Relaxed structures from a DFT study of CO on Te's site in free-standing monolayer 2H-MoTe2

They can include metastable forms and reference structures, such as a clean host or a free molecule. Learned potentials proposed many of the starting structures, and made any amorphous part.

A slab (CMo36OTe71, charge -2), relaxed in HSE06:
109
Lattice="21.0747 0 0 -10.5374 18.2512 0 0 0 20" pbc="T T F"
Te 0.046 2.002 8.006
Te 3.58 1.992 8.169
Te 7.045 2.014 8.25
Te 14.002 2.006 8.238
Te 1.725 5.06 8.234
Te -3.517 8.164 8.24
Te -7.002 14.185 8.249
Te -8.715 17.197 8.169
Te -5.213 17.205 8.218
Te 8.775 17.27 8.231
Te 10.526 2.018 8.277
Te 5.254 5.065 8.259
Te 8.768 5.07 8.278
Te 12.281 5.061 8.3
Te 15.787 5.081 8.312
Te -0.019 8.081 8.292
Te 3.49 8.094 8.304
Te 7.01 8.116 8.29
Te 10.53 8.116 8.29
Te 14.052 8.127 8.3
Te -1.742 11.141 8.304
Te 1.762 11.141 8.296
Te -5.265 11.167 8.277
Te 5.268 11.154 8.299
Te 8.77 11.165 8.29
Te 12.288 11.165 8.278
Te -3.483 14.18 8.263
Te 0.02 14.184 8.281
Te 3.526 14.196 8.295
Te 7.029 14.224 8.302
Te 10.534 14.211 8.258
Te -1.729 17.219 8.263
Te 1.774 17.231 8.303
Te 5.285 17.269 8.29
Te 17.618 2.123 8.425
Te -1.81 4.976 8.425
Mo 0.099 0.069 9.906
Mo 1.747 2.921 9.908
Mo 5.272 3.018 10.015
Mo 3.487 6.027 10.049
Mo -8.758 15.219 10.014
Mo -5.244 15.204 10.033
Mo 8.818 15.261 10.047
Mo -6.977 18.224 9.972
Mo -3.496 18.232 10.033
Mo 14.059 0.021 10.082
Mo 8.768 3.033 10.056
Mo 12.271 3.007 10.074
Mo 15.628 3.028 10.087
Mo 0.012 6.071 10.08
Mo 7.005 6.074 10.059
Mo 10.514 6.082 10.07
Mo 14.019 6.101 10.078
Mo -3.59 6.244 10.088
Mo -1.77 9.107 10.084
Mo 1.73 9.115 10.081
Mo 5.256 9.119 10.08
Mo 8.771 9.132 10.073
Mo 12.284 9.147 10.069
Mo -5.25 9.162 10.074
Mo -7.024 12.183 10.056
Mo -3.511 12.177 10.066
Mo 0.016 12.17 10.078
Mo 3.517 12.165 10.083
Mo 7.024 12.182 10.079
Mo 10.536 12.19 10.059
Mo -1.741 15.201 10.059
Mo 1.762 15.194 10.077
Mo 5.264 15.238 10.08
Mo -0.007 18.245 10.066
Mo 7.042 18.248 10.077
Mo -1.398 2.836 10.159
C 0.248 1.885 10.968
Te 3.464 1.988 11.762
Te 7 2.009 11.823
Te 17.569 2.098 11.782
Te 1.712 4.899 11.793
Te -1.814 5.029 11.783
Te 5.242 5.026 11.828
Te 8.757 5.06 11.847
Te 12.272 5.061 11.85
Te 3.486 8.055 11.842
Te 14.047 8.135 11.85
Te -1.752 11.153 11.849
Te 12.29 11.18 11.847
Te -7.021 14.227 11.823
Te -3.508 14.203 11.843
Te 7.06 14.248 11.84
Te 10.562 14.241 11.827
Te -5.268 17.237 11.806
Te -1.761 17.229 11.843
Te 1.759 17.234 11.848
Te -8.771 17.299 11.761
Te 8.907 17.362 11.792
Te 10.506 2.018 11.854
Te 13.987 2.007 11.924
Te 15.778 5.086 11.861
Te -0.012 8.072 11.874
Te 7.013 8.1 11.854
Te 10.531 8.116 11.852
Te -3.526 8.176 11.925
Te 1.759 11.141 11.867
Te -5.276 11.185 11.855
Te 5.272 11.152 11.865
Te 8.786 11.171 11.853
Te 0.003 14.194 11.862
Te 3.525 14.2 11.866
Te 5.297 17.268 11.872
O -0.42 2.27 11.994

A slab (CMo36OTe71, charge +2), relaxed in HSE06:
109
Lattice="21.0747 0 0 -10.5374 18.2512 0 0 0 20" pbc="T T F"
Te 0.026 2.013 8.15
Te 3.514 2.042 8.245
Te 7.027 2.032 8.241
Te 10.529 2.029 8.237
Te 14.025 2.024 8.223
Te 17.507 1.996 8.155
Te -1.756 5.134 8.155
Te 8.771 5.078 8.246
Te 12.275 5.078 8.226
Te 15.788 5.081 8.211
Te -3.521 8.136 8.223
Te 10.525 8.119 8.245
Te 14.034 8.124 8.226
Te -5.273 11.161 8.237
Te -1.75 11.156 8.243
Te 12.281 11.159 8.246
Te -7.028 14.192 8.241
Te -3.51 14.195 8.243
Te -8.793 17.229 8.246
Te -5.266 17.236 8.238
Te -1.754 17.236 8.242
Te 1.758 17.231 8.243
Te 1.762 5.019 8.282
Te 5.264 5.074 8.259
Te 0.013 8.117 8.251
Te 3.517 8.092 8.273
Te 7.021 8.114 8.261
Te 1.769 11.145 8.264
Te 5.276 11.15 8.273
Te 8.778 11.156 8.261
Te 0.01 14.19 8.253
Te 3.527 14.189 8.264
Te 7.045 14.202 8.273
Te 10.531 14.198 8.259
Te 5.271 17.224 8.251
Te 8.829 17.258 8.282
Mo 19.254 3.08 9.936
Mo 3.499 0.008 10.02
Mo 7.022 0.006 10.03
Mo 10.541 0.003 10.03
Mo 14.053 0.008 10.027
Mo 17.58 0.037 10.018
Mo 5.275 3.043 10.044
Mo 8.778 3.047 10.031
Mo 15.808 3.04 9.992
Mo 12.29 3.052 10.019
Mo -3.509 6.083 9.992
Mo -0.022 6.05 10.018
Mo 7.02 6.083 10.049
Mo 10.532 6.088 10.03
Mo 14.039 6.09 10.008
Mo -1.761 9.12 10.027
Mo 8.779 9.127 10.048
Mo 12.287 9.128 10.03
Mo 15.796 9.125 10.019
Mo -3.513 12.164 10.03
Mo 0.003 12.159 10.042
Mo 10.535 12.173 10.049
Mo 14.044 12.168 10.031
Mo -8.779 15.204 10.045
Mo -5.275 15.21 10.03
Mo -1.756 15.21 10.033
Mo 1.765 15.211 10.042
Mo 0.076 0.062 10.064
Mo 1.742 2.945 10.064
Mo 3.502 6.053 10.067
Mo 1.762 9.108 10.053
Mo 5.27 9.114 10.059
Mo 3.519 12.164 10.057
Mo 7.036 12.173 10.06
Mo 5.287 15.214 10.054
Mo 8.803 15.235 10.067
C -0.431 2.279 10.94
O 0.477 1.753 11.561
Te 3.552 2.01 11.831
Te 7.043 2.024 11.828
Te 10.543 2.033 11.816
Te 14.051 2.043 11.802
Te 17.555 2.052 11.792
Te 1.722 5.01 11.824
Te -1.78 5.065 11.792
Te 5.279 5.062 11.849
Te 8.787 5.07 11.828
Te 12.295 5.076 11.811
Te 15.799 5.074 11.782
Te -3.525 8.103 11.802
Te -0.012 8.091 11.818
Te 3.511 8.096 11.85
Te 7.03 8.108 11.845
Te 10.54 8.11 11.828
Te 14.045 8.108 11.812
Te -5.271 11.147 11.816
Te -1.761 11.146 11.823
Te 1.755 11.146 11.839
Te 12.297 11.149 11.828
Te 5.274 11.151 11.846
Te 8.787 11.151 11.845
Te -7.012 14.183 11.828
Te -3.512 14.193 11.819
Te 0.001 14.195 11.826
Te 3.518 14.2 11.84
Te 7.038 14.205 11.85
Te 10.55 14.191 11.85
Te -8.746 17.212 11.831
Te -5.271 17.239 11.816
Te -1.754 17.239 11.819
Te 1.761 17.245 11.823
Te 5.281 17.259 11.818
Te 8.816 17.297 11.825

A slab (CMo36OTe71), relaxed in HSE06:
109
Lattice="21.0747 0 0 -10.5374 18.2512 0 0 0 20" pbc="T T F"
Te -0.016 2.038 8.036
Te 3.535 2.012 8.19
Te 1.747 5.075 8.223
Te 5.269 5.071 8.25
Te -8.755 17.225 8.189
Te -5.24 17.221 8.228
Te 8.774 17.244 8.225
Te 7.035 2.025 8.26
Te 10.543 2.027 8.278
Te 14.055 2.025 8.287
Te 17.593 2.044 8.31
Te -1.754 5.036 8.31
Te 8.784 5.07 8.279
Te 12.299 5.07 8.291
Te 15.811 5.067 8.269
Te -3.507 8.109 8.285
Te 0.004 8.12 8.259
Te 3.514 8.105 8.281
Te 7.026 8.112 8.283
Te 10.538 8.112 8.282
Te 14.052 8.108 8.29
Te -5.264 11.15 8.277
Te -1.748 11.149 8.286
Te 1.766 11.151 8.283
Te 5.276 11.15 8.284
Te 8.781 11.153 8.283
Te 12.295 11.151 8.279
Te -7.016 14.189 8.26
Te -3.498 14.185 8.271
Te 0.012 14.189 8.277
Te 3.521 14.19 8.284
Te 7.032 14.199 8.282
Te 10.536 14.195 8.25
Te -1.739 17.231 8.272
Te 1.766 17.234 8.287
Te 5.265 17.231 8.26
Mo 0.031 0.108 9.925
Mo 1.678 2.964 9.924
Mo 5.251 3.04 10.02
Mo 3.5 6.044 10.038
Mo 0.013 6.09 10.041
Mo -8.788 15.226 10.02
Mo -5.261 15.215 10.041
Mo 8.809 15.24 10.039
Mo -7.011 18.243 9.987
Mo -3.514 18.243 10.041
Mo 7.027 18.239 10.043
Mo 10.543 0.002 10.066
Mo -1.608 2.957 10.079
Mo 8.781 3.038 10.06
Mo 12.295 3.037 10.071
Mo 15.806 3.057 10.072
Mo 7.015 6.075 10.058
Mo 10.537 6.087 10.071
Mo 14.067 6.075 10.075
Mo 17.55 6.078 10.071
Mo -5.263 9.127 10.071
Mo -1.742 9.113 10.068
Mo 1.75 9.116 10.063
Mo 5.269 9.12 10.07
Mo 8.785 9.124 10.071
Mo 12.291 9.125 10.071
Mo -7.021 12.17 10.059
Mo -3.511 12.163 10.065
Mo 0.01 12.167 10.069
Mo 3.524 12.162 10.072
Mo 7.03 12.171 10.07
Mo 10.54 12.18 10.058
Mo -1.745 15.203 10.061
Mo 1.762 15.202 10.07
Mo 5.275 15.22 10.064
Mo 3.532 18.246 10.069
C 0.172 1.93 10.995
Te 3.432 2.017 11.765
Te 6.993 2.024 11.824
Te 17.587 2.012 11.804
Te 1.718 4.951 11.79
Te 5.249 5.042 11.832
Te -1.729 5.058 11.802
Te 8.771 5.063 11.849
Te 3.503 8.069 11.837
Te 12.295 11.166 11.849
Te -7.036 14.225 11.824
Te -3.516 14.201 11.841
Te 7.058 14.225 11.838
Te 10.552 14.226 11.832
Te -5.288 17.249 11.817
Te -1.763 17.238 11.842
Te -8.811 17.312 11.766
Te 8.868 17.331 11.79
Te 10.53 2.026 11.855
Te 14.053 2.022 11.857
Te 12.295 5.068 11.856
Te 15.816 5.065 11.879
Te -3.505 8.113 11.856
Te 0.012 8.093 11.857
Te 7.022 8.101 11.853
Te 10.537 8.112 11.862
Te 14.053 8.112 11.855
Te -1.75 11.149 11.85
Te 1.764 11.143 11.854
Te 5.278 11.149 11.86
Te -5.27 11.161 11.855
Te 8.79 11.162 11.853
Te 0.004 14.193 11.857
Te 3.526 14.194 11.854
Te 1.764 17.235 11.851
Te 5.292 17.237 11.858
O -0.518 2.328 11.964

A slab (CMo36OTe71, charge +1, net moment 1 μB), relaxed in HSE06:
109
Lattice="21.0747 0 0 -10.5374 18.2512 0 0 0 20" pbc="T T F"
Te 0.02 2.029 8.017
Te 17.536 2.007 8.131
Te 7.02 2.028 8.232
Te 10.532 2.028 8.217
Te 14.04 2.026 8.204
Te -1.746 5.066 8.193
Te 5.267 5.071 8.221
Te 8.778 5.074 8.233
Te 12.289 5.075 8.218
Te 15.804 5.074 8.192
Te -3.512 8.102 8.228
Te 0.001 8.11 8.215
Te 3.512 8.102 8.242
Te 7.026 8.108 8.24
Te 10.537 8.115 8.226
Te 14.048 8.114 8.225
Te -5.274 11.148 8.228
Te -1.762 11.144 8.23
Te 1.754 11.14 8.236
Te 5.27 11.146 8.229
Te 8.782 11.151 8.229
Te 12.292 11.154 8.23
Te -7.032 14.195 8.225
Te -3.519 14.187 8.228
Te -0.007 14.184 8.222
Te 3.507 14.181 8.221
Te 7.028 14.187 8.213
Te 10.537 14.195 8.207
Te -8.783 17.242 8.189
Te -5.268 17.231 8.209
Te -1.763 17.231 8.225
Te 1.744 17.228 8.211
Te 5.249 17.218 8.184
Te 8.779 17.23 8.157
Te 3.483 2.046 8.26
Te 1.763 5.024 8.28
Mo 17.559 0.018 9.941
Mo -0.032 0.105 9.899
Mo -1.697 2.946 9.904
Mo 10.536 0.001 10.006
Mo 8.783 3.041 10.013
Mo 12.294 3.043 9.999
Mo 15.832 3.043 9.968
Mo 5.271 3.061 10.026
Mo 17.566 6.042 9.992
Mo -0.008 6.079 10.005
Mo 3.535 6.07 10.035
Mo 7.013 6.073 10.026
Mo 10.539 6.089 10.015
Mo 14.058 6.075 10.002
Mo -1.749 9.107 10.014
Mo 1.744 9.104 10.024
Mo 5.269 9.123 10.025
Mo 8.786 9.124 10.021
Mo 12.29 9.123 10.017
Mo 15.805 9.117 10.015
Mo -3.521 12.157 10.017
Mo -0.005 12.161 10.017
Mo 3.516 12.158 10.016
Mo 7.027 12.17 10.014
Mo 10.535 12.179 10.012
Mo 14.045 12.17 10.017
Mo -5.278 15.216 10.01
Mo -1.759 15.202 10.012
Mo 1.751 15.204 10.006
Mo 5.275 15.211 9.994
Mo 8.789 15.23 9.985
Mo 12.272 15.231 9.995
Mo -7.026 18.249 9.998
Mo -3.527 18.245 10.011
Mo 3.514 18.243 9.986
Mo 1.626 2.938 10.055
C -0.213 2.092 11.029
Te 17.61 2.017 11.74
Te -1.734 4.962 11.747
Te -8.847 17.311 11.747
Te 8.808 17.314 11.734
Te 3.525 2.004 11.774
Te 7.036 2.019 11.801
Te 10.548 2.026 11.796
Te 14.074 2.025 11.766
Te 15.814 5.045 11.785
Te 1.738 5.057 11.774
Te 5.275 5.065 11.84
Te 8.788 5.067 11.804
Te 12.302 5.065 11.794
Te -3.508 8.073 11.788
Te -0.011 8.093 11.816
Te 3.512 8.114 11.814
Te 7.029 8.111 11.809
Te 10.541 8.111 11.811
Te 14.051 8.1 11.799
Te -5.275 11.146 11.806
Te -1.762 11.141 11.802
Te 1.753 11.147 11.803
Te 5.274 11.159 11.809
Te 8.784 11.161 11.804
Te 12.289 11.158 11.803
Te -7.047 14.215 11.793
Te -3.521 14.192 11.798
Te -0.001 14.192 11.801
Te 3.518 14.2 11.79
Te 7.037 14.219 11.785
Te 10.529 14.219 11.792
Te -5.282 17.233 11.805
Te -1.758 17.234 11.795
Te 1.763 17.238 11.787
Te 5.289 17.251 11.764
O 0.522 2.292 11.983

A slab (CMo36OTe71, charge -1, net moment 1 μB), relaxed in HSE06:
109
Lattice="21.0747 0 0 -10.5374 18.2512 0 0 0 20" pbc="T T F"
Te 0.031 2.01 8.01
Te 3.567 1.999 8.183
Te 1.728 5.068 8.236
Te -8.729 17.205 8.184
Te -5.221 17.21 8.233
Te 8.768 17.262 8.235
Te 7.043 2.019 8.266
Te 10.533 2.025 8.291
Te 14.028 2.027 8.282
Te 5.256 5.071 8.266
Te 8.769 5.073 8.293
Te 12.278 5.073 8.309
Te 15.781 5.084 8.284
Te -3.522 8.131 8.282
Te -0.014 8.097 8.288
Te 3.495 8.101 8.304
Te 7.01 8.118 8.301
Te 10.522 8.12 8.299
Te 14.039 8.124 8.309
Te -1.749 11.141 8.31
Te 1.759 11.146 8.305
Te -5.268 11.158 8.291
Te 5.265 11.156 8.307
Te 8.768 11.164 8.301
Te 12.285 11.162 8.293
Te -7.009 14.185 8.265
Te -3.489 14.181 8.282
Te 0.016 14.186 8.296
Te 3.52 14.197 8.304
Te 7.025 14.216 8.305
Te 10.531 14.206 8.266
Te -1.732 17.225 8.282
Te 1.771 17.237 8.311
Te 5.274 17.257 8.288
Te 17.607 2.099 8.39
Te -1.795 4.996 8.389
Mo 0.072 0.086 9.915
Mo 1.718 2.935 9.914
Mo 5.263 3.028 10.026
Mo -8.772 15.221 10.026
Mo -5.252 15.208 10.049
Mo -6.99 18.232 9.985
Mo -3.503 18.238 10.049
Mo 10.537 0.001 10.081
Mo 14.065 0.017 10.09
Mo 17.57 0 10.071
Mo -1.463 2.873 10.129
Mo 8.773 3.037 10.072
Mo 12.277 3.031 10.087
Mo 15.711 3.087 10.092
Mo 3.486 6.036 10.054
Mo 0.003 6.077 10.071
Mo 7.003 6.077 10.072
Mo 10.516 6.092 10.085
Mo 14.037 6.091 10.09
Mo 17.476 6.143 10.092
Mo -5.268 9.146 10.087
Mo -1.763 9.104 10.09
Mo 1.734 9.114 10.086
Mo 5.254 9.122 10.089
Mo 8.769 9.133 10.087
Mo 12.276 9.14 10.085
Mo -7.025 12.177 10.072
Mo -3.514 12.167 10.081
Mo 0.008 12.166 10.089
Mo 3.513 12.167 10.093
Mo 7.021 12.182 10.089
Mo 10.532 12.19 10.072
Mo -1.744 15.202 10.076
Mo 1.762 15.203 10.089
Mo 5.267 15.234 10.086
Mo 8.81 15.256 10.054
C 0.218 1.901 10.98
Te 3.448 2.001 11.768
Te 6.995 2.017 11.835
Te 17.578 2.072 11.797
Te 1.707 4.915 11.796
Te -1.786 5.035 11.797
Te 5.237 5.034 11.84
Te -7.03 14.227 11.836
Te 10.553 14.241 11.84
Te -5.279 17.243 11.821
Te -8.791 17.307 11.767
Te 8.89 17.357 11.796
Te 10.516 2.026 11.87
Te 14.022 2.027 11.899
Te 8.756 5.065 11.862
Te 12.272 5.072 11.866
Te 15.778 5.086 11.901
Te -3.526 8.136 11.898
Te -0.007 8.076 11.878
Te 3.487 8.06 11.852
Te 7.008 8.102 11.867
Te 10.523 8.12 11.874
Te 14.037 8.129 11.867
Te -1.756 11.146 11.865
Te 1.757 11.14 11.875
Te -5.277 11.173 11.87
Te 5.269 11.154 11.876
Te 8.781 11.173 11.868
Te 12.286 11.178 11.861
Te -3.513 14.202 11.856
Te 0.003 14.194 11.874
Te 3.524 14.202 11.875
Te 7.057 14.244 11.852
Te -1.762 17.235 11.856
Te 1.763 17.241 11.865
Te 5.296 17.261 11.878
O -0.451 2.289 11.99

A slab (CMo36OTe71, charge +2), relaxed in rev-vdW-DF2:
109
Lattice="21.2289 0 0 -10.6145 18.3848 0 0 0 20" pbc="T T F"
Te 0.11 2.106 7.949
Te 5.189 17.296 8.206
Te 14.154 2.022 8.346
Te 17.712 2.026 8.323
Te 3.603 2.083 8.258
Te 7.108 2.061 8.328
Te 10.623 2.053 8.339
Te -1.743 5.067 8.294
Te 1.836 5.143 8.258
Te 5.363 5.139 8.301
Te 8.879 5.125 8.346
Te 15.942 5.086 8.329
Te 0.012 8.173 8.301
Te 3.569 8.19 8.327
Te 7.108 8.192 8.347
Te -1.783 11.221 8.349
Te 1.762 11.225 8.338
Te 5.32 11.238 8.339
Te -3.558 14.295 8.349
Te -0.026 14.285 8.334
Te 3.508 14.27 8.347
Te 7.058 14.311 8.347
Te 10.606 14.329 8.329
Te -8.867 17.407 8.295
Te -5.3 17.373 8.302
Te -1.781 17.363 8.338
Te 1.728 17.352 8.348
Te 8.841 17.391 8.323
Te 12.404 5.106 8.361
Te -3.532 8.141 8.351
Te 10.634 8.183 8.356
Te 14.159 8.161 8.363
Te -5.323 11.227 8.361
Te 12.378 11.246 8.364
Te 8.854 11.254 8.36
Te -7.099 14.321 8.351
Mo 0.053 0.335 10.039
Mo -1.454 2.943 10.039
Mo 1.702 3.025 9.987
Mo 7.057 0.015 10.136
Mo 3.535 0.054 10.084
Mo 15.958 3.039 10.137
Mo 5.319 3.106 10.114
Mo 0.044 6.099 10.083
Mo 3.58 6.119 10.114
Mo 17.728 6.055 10.138
Mo -1.749 9.154 10.146
Mo 1.772 9.168 10.136
Mo -5.331 15.358 10.146
Mo 5.278 15.353 10.142
Mo 8.841 15.365 10.137
Mo 12.339 15.39 10.138
Mo 6.828 18.242 10.107
Mo 3.551 18.345 10.142
Mo 10.591 0.016 10.154
C 19.17 0.852 10.203
Mo 8.863 3.079 10.155
Mo 12.398 3.051 10.163
Mo 7.1 6.143 10.15
Mo 10.639 6.141 10.17
Mo 14.192 6.105 10.168
Mo 5.328 9.201 10.154
Mo 8.868 9.208 10.17
Mo 12.392 9.198 10.176
Mo 15.932 9.17 10.169
Mo -3.553 12.248 10.162
Mo -0.009 12.246 10.153
Mo 3.54 12.229 10.154
Mo 7.072 12.276 10.163
Mo 10.613 12.303 10.168
Mo 14.138 12.278 10.169
Mo -1.783 15.319 10.153
Mo 1.737 15.302 10.151
O 0.175 2.145 11.031
Te 17.789 2.023 11.881
Te 3.477 2.096 11.879
Te 7.061 2.063 11.945
Te -1.653 4.979 11.899
Te 1.784 5.028 11.879
Te 0.022 8.114 11.941
Te 3.548 8.149 11.945
Te -5.346 17.412 11.941
Te -8.898 17.529 11.9
Te 8.876 17.459 11.881
Te 10.615 2.048 11.976
Te 14.181 2.014 11.951
Te 5.325 5.118 11.953
Te 8.86 5.117 11.973
Te 12.407 5.098 11.976
Te 15.975 5.07 11.972
Te -3.504 8.113 11.954
Te 7.092 8.179 11.973
Te 10.628 8.18 11.991
Te 14.168 8.156 11.982
Te -5.316 11.23 11.976
Te -1.774 11.207 11.959
Te 1.761 11.207 11.958
Te 5.311 11.234 11.976
Te 8.849 11.261 11.976
Te 12.378 11.256 11.982
Te -3.565 14.31 11.959
Te -0.025 14.285 11.971
Te 3.515 14.278 11.951
Te 7.065 14.339 11.951
Te -7.11 14.358 11.955
Te 10.609 14.365 11.972
Te -1.798 17.371 11.958
Te 1.738 17.355 11.95
Te 5.218 17.312 12.051

A slab (CMo81OTe161, charge +2), relaxed in r2SCAN+rVV10:
244
Lattice="31.8562 0 0 -15.9281 27.5883 0 0 0 20" pbc="T T F"
Te 0.11 2.107 7.954
Te 10.488 26.492 8.24
Te 28.333 2.02 8.336
Te 3.606 2.087 8.27
Te -1.745 5.065 8.306
Te 1.84 5.145 8.269
Te 5.372 5.145 8.325
Te 0.022 8.179 8.329
Te -14.182 26.611 8.306
Te -10.602 26.583 8.328
Te 14.146 26.592 8.335
Te 21.224 2.047 8.407
Te 24.767 2.02 8.386
Te 7.12 2.066 8.353
Te 10.643 2.059 8.398
Te 14.169 2.054 8.423
Te 17.696 2.05 8.429
Te 8.893 5.132 8.386
Te 12.417 5.125 8.42
Te 15.943 5.121 8.435
Te 19.472 5.117 8.433
Te 23.011 5.101 8.416
Te 26.561 5.082 8.362
Te -3.526 8.137 8.385
Te 3.579 8.198 8.352
Te 7.12 8.201 8.386
Te 10.653 8.194 8.418
Te 14.182 8.188 8.44
Te 17.711 8.183 8.447
Te 21.243 8.172 8.437
Te 24.781 8.153 8.417
Te -5.31 11.213 8.422
Te -1.768 11.224 8.397
Te 1.784 11.243 8.385
Te 23.008 11.229 8.442
Te 5.334 11.253 8.397
Te 8.877 11.256 8.42
Te 12.412 11.253 8.439
Te -7.087 14.292 8.442
Te -3.548 14.289 8.427
Te -0.004 14.296 8.412
Te 3.545 14.304 8.413
Te 7.093 14.309 8.422
Te 10.636 14.312 8.434
Te 14.172 14.311 8.446
Te -8.864 17.371 8.442
Te -5.325 17.362 8.436
Te -1.784 17.36 8.429
Te 1.76 17.361 8.423
Te 5.305 17.361 8.421
Te 8.854 17.366 8.427
Te 12.397 17.371 8.431
Te 15.929 17.376 8.436
Te 19.459 17.377 8.442
Te -10.641 20.449 8.422
Te -7.097 20.437 8.427
Te -3.556 20.43 8.429
Te -0.017 20.426 8.426
Te 3.521 20.422 8.422
Te 7.06 20.415 8.413
Te 10.614 20.423 8.405
Te 14.153 20.443 8.415
Te 17.682 20.45 8.416
Te -12.413 23.532 8.384
Te -8.861 23.511 8.397
Te -5.318 23.503 8.413
Te -1.783 23.498 8.424
Te 1.748 23.493 8.422
Te 5.274 23.482 8.403
Te 8.807 23.464 8.397
Te 12.362 23.505 8.385
Te 15.913 23.527 8.361
Te -7.069 26.578 8.386
Te -3.538 26.572 8.413
Te -0.011 26.568 8.422
Te 3.511 26.561 8.414
Te 7.025 26.55 8.398
Te 15.943 11.248 8.45
Te 19.474 11.242 8.452
Te 17.703 14.31 8.452
Te 21.234 14.303 8.45
Mo 0.046 0.333 10.028
Mo -1.458 2.939 10.028
Mo 1.699 3.025 9.977
Mo 3.531 0.06 10.081
Mo 26.592 3.03 10.145
Mo 5.318 3.105 10.114
Mo 28.362 6.044 10.144
Mo 0.046 6.092 10.081
Mo 3.578 6.119 10.114
Mo 14.15 24.579 10.144
Mo 17.645 24.606 10.144
Mo 12.143 27.447 10.111
Mo 7.062 0.029 10.151
Mo 10.612 0.018 10.194
Mo 14.152 0.008 10.216
Mo 17.688 0.001 10.218
Mo 21.215 0.006 10.201
C 29.792 0.852 10.213
Mo 23.02 3.044 10.196
Mo 8.858 3.084 10.176
Mo 12.395 3.078 10.211
Mo 15.933 3.074 10.225
Mo 19.478 3.068 10.22
Mo 7.101 6.144 10.165
Mo 10.638 6.145 10.206
Mo 14.174 6.141 10.23
Mo 17.712 6.135 10.236
Mo 21.256 6.123 10.225
Mo 24.819 6.089 10.196
Mo -1.739 9.144 10.163
Mo 26.572 9.146 10.201
Mo 1.785 9.166 10.15
Mo 5.329 9.195 10.176
Mo 8.871 9.206 10.206
Mo 12.407 9.207 10.23
Mo 15.944 9.204 10.244
Mo 19.484 9.193 10.244
Mo 23.024 9.173 10.229
Mo -3.532 12.226 10.208
Mo 0.008 12.235 10.19
Mo 3.551 12.246 10.193
Mo 24.787 12.236 10.23
Mo 7.093 12.261 10.21
Mo 10.635 12.27 10.229
Mo 14.173 12.271 10.244
Mo 17.708 12.268 10.25
Mo 21.246 12.256 10.245
Mo -5.313 15.312 10.229
Mo -1.772 15.306 10.217
Mo 1.768 15.309 10.211
Mo 5.313 15.318 10.215
Mo 8.859 15.327 10.224
Mo 12.399 15.337 10.235
Mo 15.933 15.343 10.243
Mo 19.467 15.337 10.245
Mo 23.004 15.325 10.24
Mo -7.094 18.397 10.229
Mo -3.553 18.385 10.226
Mo -0.01 18.38 10.221
Mo 3.534 18.379 10.217
Mo 7.075 18.384 10.217
Mo 10.625 18.4 10.219
Mo 14.161 18.412 10.224
Mo 17.686 18.419 10.228
Mo 21.22 18.414 10.23
Mo 1.755 21.45 10.218
Mo 8.843 21.436 10.2
Mo -8.876 21.482 10.208
Mo -5.329 21.467 10.217
Mo -1.785 21.455 10.221
Mo 5.297 21.45 10.21
Mo 12.376 21.48 10.195
Mo 15.913 21.515 10.194
Mo 19.437 21.505 10.2
Mo -7.098 24.543 10.191
Mo -3.556 24.531 10.211
Mo -0.015 24.525 10.218
Mo 3.527 24.517 10.21
Mo 7.049 24.506 10.19
Mo -10.648 24.577 10.163
Mo 10.586 24.557 10.162
Mo 8.861 27.544 10.163
O 0.171 2.142 11.006
Te 28.427 2.018 11.87
Te 3.47 2.1 11.857
Te 7.054 2.072 11.943
Te -1.643 4.967 11.881
Te 1.783 5.02 11.858
Te 5.32 5.115 11.939
Te 0.035 8.1 11.932
Te 3.551 8.138 11.942
Te -10.664 26.634 11.932
Te -14.217 26.748 11.88
Te 14.191 26.673 11.869
Te 17.702 2.044 12.015
Te 21.248 2.038 12.006
Te 24.818 2.011 11.952
Te 10.608 2.059 11.991
Te 14.155 2.05 12.013
Te 8.853 5.119 11.98
Te 12.393 5.116 12.012
Te 15.937 5.112 12.028
Te 19.484 5.105 12.023
Te 23.04 5.085 11.998
Te 26.615 5.055 11.967
Te -3.486 8.09 11.957
Te 24.81 8.132 12.003
Te 7.09 8.173 11.98
Te 10.628 8.18 12.012
Te 14.168 8.179 12.032
Te 17.711 8.174 12.038
Te 21.258 8.16 12.03
Te -5.287 11.192 12.006
Te -1.75 11.183 11.978
Te 1.781 11.197 11.97
Te 5.317 11.223 11.99
Te 8.857 11.241 12.012
Te 12.398 11.246 12.031
Te 15.938 11.246 12.043
Te 19.479 11.237 12.042
Te 23.023 11.219 12.029
Te -7.076 14.288 12.026
Te -3.535 14.273 12.01
Te 0.002 14.271 12
Te 3.54 14.282 12.001
Te 7.083 14.299 12.012
Te 10.625 14.311 12.027
Te 14.164 14.317 12.037
Te 17.701 14.317 12.042
Te 21.239 14.307 12.038
Te -8.863 17.383 12.026
Te -5.321 17.364 12.021
Te -1.778 17.353 12.014
Te 1.763 17.352 12.01
Te 5.305 17.358 12.013
Te 8.851 17.374 12.014
Te 12.392 17.387 12.022
Te 15.925 17.396 12.029
Te 19.457 17.395 12.029
Te -3.559 20.437 12.014
Te -0.015 20.427 12.014
Te 3.529 20.426 12.009
Te 7.069 20.428 12.005
Te 10.619 20.448 12.004
Te -10.65 20.479 12.005
Te -7.105 20.456 12.01
Te 14.153 20.477 11.996
Te 17.677 20.486 12.001
Te -8.888 23.547 11.978
Te -5.337 23.52 12.001
Te -1.79 23.505 12.011
Te 1.755 23.497 12.01
Te 5.293 23.492 12.004
Te 8.832 23.49 11.97
Te -12.434 23.59 11.956
Te 12.38 23.553 11.951
Te 15.916 23.587 11.966
Te 10.536 26.519 12.046
Te -7.11 26.597 11.971
Te -3.559 26.579 12.002
Te -0.013 26.569 12.014
Te 3.528 26.562 12.006
Te 7.06 26.558 11.97
